Relaxed point defects in AlSbMgTe (Pca21)

Each is one defect in a periodic cell, named by the atoms that it adds and removes. Nearby atoms may have rearranged, and its site needn't be the most stable one. Unless it was free, the lattice is the bulk crystal's, which may come from another functional.

Zn in place of one Al atom (Al31Mg32Sb32Te32Zn, charge -1), relaxed in r2SCAN+rVV10:
128
Lattice="0 8.9498 -14.5038 0 8.9498 14.5038 15.3947 8.9498 0" pbc="T T T"
Sb 1.979 10.025 -11.84
Sb 13.49 16.819 -11.845
Te 9.485 14.63 -11.653
Te 5.634 12.218 -11.647
Al 0.585 7.999 -10.903
Zn 4.411 9.904 -10.881
Mg 8.264 12.229 -10.836
Mg 12.148 14.622 -10.821
Sb 0.538 7.893 -8.219
Sb 4.384 10.028 -8.247
Sb 8.233 16.833 -8.213
Sb 12.081 18.971 -8.214
Te 0.756 12.241 -8.031
Te 8.453 12.245 -8.033
Te 4.614 14.612 -8.032
Te 12.304 14.611 -8.031
Al 5.728 8.001 -7.26
Al 1.941 9.942 -7.262
Al 13.461 16.913 -7.264
Al 9.599 18.893 -7.257
Mg 1.949 5.712 -7.207
Mg 5.774 12.175 -7.202
Mg 9.639 14.642 -7.203
Mg 13.499 21.154 -7.203
Sb 5.753 7.87 -4.595
Sb 1.891 10.022 -4.597
Sb 9.59 10.023 -4.608
Sb 5.748 16.83 -4.597
Sb 13.446 16.831 -4.6
Sb 9.594 18.975 -4.597
Te 2.075 5.684 -4.408
Te 5.922 12.223 -4.403
Te 13.616 12.222 -4.411
Te 2.073 14.63 -4.409
Te 9.771 14.634 -4.41
Te 13.616 21.168 -4.408
Al 3.277 7.97 -3.628
Al 7.114 9.936 -3.629
Mg 3.249 12.223 -3.567
Mg 10.943 12.224 -3.575
Mg 7.098 14.624 -3.573
Mg 14.799 14.626 -3.572
Al 3.275 16.912 -3.618
Al 10.972 16.916 -3.63
Al 7.119 18.889 -3.622
Al 14.821 18.887 -3.624
Mg 10.945 21.178 -3.569
Mg 14.799 23.574 -3.572
Sb 3.312 7.874 -0.954
Sb 11.006 7.877 -0.966
Sb 7.158 10.022 -0.957
Sb 14.862 10.017 -0.97
Sb 3.322 16.84 -0.954
Sb 11.008 16.832 -0.957
Sb 7.153 18.967 -0.958
Sb 14.855 18.969 -0.95
Te 3.1 3.284 -0.775
Te 6.938 5.656 -0.785
Te 3.089 12.247 -0.774
Te 10.789 12.241 -0.784
Te 6.946 14.601 -0.795
Te 14.642 14.606 -0.78
Te 10.789 21.194 -0.778
Te 14.638 23.564 -0.78
Al 5.799 7.956 0.001
Al 13.488 7.968 -0.002
Al 1.949 9.939 -0.002
Al 9.641 9.938 -0.003
Al 5.805 16.897 0.032
Al 13.491 16.906 -0.001
Al 1.938 18.886 0.033
Al 9.633 18.89 0.004
Mg 1.914 5.681 0.068
Mg 9.595 5.697 0.059
Mg 5.754 12.21 0.066
Mg 13.453 12.196 0.056
Mg 9.598 14.645 0.058
Mg 1.912 14.662 0.065
Mg 5.76 21.154 0.111
Mg 13.45 21.158 0.06
Sb 5.79 7.883 2.661
Sb 1.949 10.024 2.658
Sb 9.64 10.025 2.658
Sb 5.787 16.848 2.662
Sb 13.504 16.825 2.659
Sb 9.653 18.968 2.663
Te 13.322 12.222 2.847
Te 9.493 14.628 2.85
Te 1.784 5.677 2.858
Te 5.619 12.223 2.857
Te 1.775 14.638 2.853
Te 13.333 21.17 2.85
Al 0.587 7.955 3.62
Al 8.269 7.958 3.615
Al 4.425 9.942 3.625
Al 12.121 9.936 3.615
Al 8.244 16.902 3.6
Al 12.124 18.886 3.619
Mg 0.61 3.245 3.668
Mg 4.482 5.636 3.664
Mg 0.611 12.236 3.682
Mg 8.291 12.234 3.682
Mg 12.152 14.622 3.684
Mg 4.464 14.659 3.674
Sb 0.542 7.88 6.293
Sb 4.389 10.024 6.297
Sb 8.22 16.831 6.284
Sb 12.083 18.971 6.293
Te 0.762 12.247 6.475
Te 8.452 12.246 6.475
Te 4.61 14.618 6.475
Te 12.302 14.609 6.474
Al 5.748 7.958 7.247
Al 1.905 9.943 7.248
Al 13.452 16.912 7.241
Al 9.59 18.886 7.231
Mg 1.953 5.688 7.298
Mg 5.785 12.218 7.307
Mg 9.634 14.661 7.3
Mg 13.493 21.156 7.3
Sb 1.902 10.023 9.907
Sb 13.445 16.827 9.901
Te 5.916 12.22 10.099
Te 9.767 14.631 10.094
Mg 7.096 14.623 10.937
Al 10.967 16.916 10.866
Al 14.819 18.887 10.87
Mg 3.248 12.228 10.95

Zn in place of one Al atom (Al31Mg32Sb32Te32Zn, atomic moments summing to 0.5 μB), relaxed in r2SCAN+rVV10:
128
Lattice="0 8.9498 -14.5038 0 8.9498 14.5038 15.3947 8.9498 0" pbc="T T T"
Sb 1.951 9.997 -11.814
Sb 13.497 16.829 -11.838
Te 5.611 12.229 -11.66
Te 9.483 14.637 -11.652
Al 0.595 7.938 -10.863
Zn 4.497 9.919 -10.861
Mg 8.255 12.237 -10.834
Mg 12.147 14.616 -10.809
Sb 0.526 7.874 -8.192
Sb 4.331 10.025 -8.235
Sb 8.235 16.832 -8.21
Sb 12.083 18.973 -8.201
Te 8.427 12.242 -8.034
Te 0.75 12.25 -8.01
Te 4.603 14.621 -8.03
Te 12.298 14.604 -8.021
Al 5.707 7.972 -7.276
Al 9.599 18.891 -7.256
Mg 1.942 5.691 -7.188
Al 1.892 9.944 -7.231
Mg 5.753 12.195 -7.207
Mg 9.63 14.636 -7.2
Al 13.44 16.907 -7.247
Mg 13.484 21.162 -7.189
Sb 5.733 7.887 -4.602
Sb 1.884 10.023 -4.572
Sb 9.592 10.022 -4.6
Sb 5.758 16.83 -4.596
Sb 13.442 16.826 -4.588
Sb 9.602 18.971 -4.597
Te 2.069 5.678 -4.394
Te 5.911 12.213 -4.41
Te 13.619 12.212 -4.394
Te 2.07 14.63 -4.401
Te 9.772 14.629 -4.408
Te 13.611 21.168 -4.398
Al 3.265 7.962 -3.619
Al 7.118 9.939 -3.633
Mg 3.247 12.227 -3.558
Mg 10.944 12.225 -3.565
Mg 7.101 14.615 -3.58
Mg 14.793 14.622 -3.561
Al 3.284 16.906 -3.631
Al 10.968 16.91 -3.625
Al 7.131 18.888 -3.627
Al 14.807 18.886 -3.614
Mg 10.941 21.18 -3.566
Mg 14.796 23.57 -3.564
Sb 11.024 7.881 -0.95
Sb 7.169 10.014 -0.957
Sb 3.341 16.815 -0.96
Sb 11.012 16.827 -0.953
Sb 7.164 18.966 -0.957
Sb 3.32 7.875 -0.946
Sb 14.886 10.012 -0.936
Sb 14.859 18.967 -0.943
Te 3.103 3.283 -0.77
Te 6.946 5.662 -0.792
Te 3.096 12.239 -0.768
Te 10.808 12.237 -0.772
Te 6.959 14.587 -0.797
Te 14.645 14.609 -0.77
Te 10.791 21.194 -0.776
Te 14.648 23.55 -0.773
Al 5.806 7.955 0.002
Al 13.514 7.952 0.005
Al 1.95 9.936 0.002
Al 9.655 9.94 -0.002
Al 5.832 16.886 0.005
Al 13.493 16.906 0.003
Al 1.997 18.87 0.023
Al 9.646 18.889 -0.003
Mg 1.913 5.686 0.067
Mg 9.603 5.697 0.062
Mg 5.761 12.198 0.062
Mg 13.468 12.201 0.067
Mg 1.916 14.646 0.066
Mg 9.611 14.64 0.06
Mg 5.771 21.156 0.087
Mg 13.449 21.152 0.063
Sb 5.763 16.831 2.648
Sb 5.804 7.887 2.662
Sb 1.953 10.02 2.662
Sb 9.66 10.025 2.658
Sb 13.491 16.826 2.664
Sb 9.633 18.979 2.659
Te 1.787 5.689 2.858
Te 5.638 12.211 2.851
Te 13.345 12.221 2.857
Te 1.781 14.608 2.859
Te 9.475 14.633 2.85
Te 13.323 21.165 2.852
Al 0.577 7.963 3.625
Al 8.281 7.965 3.622
Al 4.431 9.939 3.626
Al 12.136 9.946 3.633
Al 8.247 16.915 3.601
Al 12.113 18.887 3.625
Mg 0.629 3.28 3.704
Mg 4.477 5.663 3.676
Mg 0.596 12.215 3.694
Mg 8.304 12.228 3.688
Mg 4.466 14.622 3.676
Mg 12.145 14.621 3.69
Sb 0.525 7.885 6.299
Sb 4.385 10.023 6.299
Sb 8.197 16.835 6.279
Sb 12.059 18.973 6.297
Te 0.749 12.239 6.484
Te 8.456 12.244 6.477
Te 4.599 14.599 6.472
Te 12.291 14.618 6.483
Al 5.753 7.964 7.248
Al 1.903 9.94 7.248
Al 13.439 16.92 7.249
Al 9.57 18.891 7.237
Mg 1.945 5.705 7.311
Mg 5.794 12.205 7.311
Mg 9.622 14.661 7.302
Mg 13.483 21.148 7.314
Sb 1.911 10.019 9.91
Sb 13.45 16.831 9.916
Te 5.922 12.215 10.101
Te 9.766 14.639 10.097
Mg 3.255 12.225 10.946
Mg 7.093 14.627 10.926
Al 10.973 16.916 10.875
Al 14.836 18.887 10.881
